Relaxed structures: MoSe2 on HfSe2

In the stack, the two sheets are strained by up to about 3% to share a cell.

The stack (Hf3Mo4Se14), relaxed in r2SCAN+rVV10:
21
Lattice="6.5577 0 0 -3.2789 5.6792 0 0 0 23.9608" pbc="T T F"
Se -1.093 1.893 7.016
Se 2.185 3.787 7.016
Se -1.094 5.678 7.015
Hf 0 0 8.56
Hf 3.278 1.893 8.557
Hf -0.001 3.786 8.559
Se 4.369 0.002 10.102
Se 1.096 1.892 10.097
Se 4.371 3.785 10.104
Se 0.306 2.065 13.636
Se 3.589 2.062 13.627
Se -1.326 4.906 13.629
Se 1.953 4.9 13.632
Mo 0.311 0.17 15.302
Mo 3.591 0.17 15.301
Mo -1.331 3.011 15.301
Mo 1.95 3.008 15.301
Se 0.31 2.063 16.971
Se 3.589 2.063 16.971
Se -1.329 4.903 16.971
Se 1.95 4.902 16.971
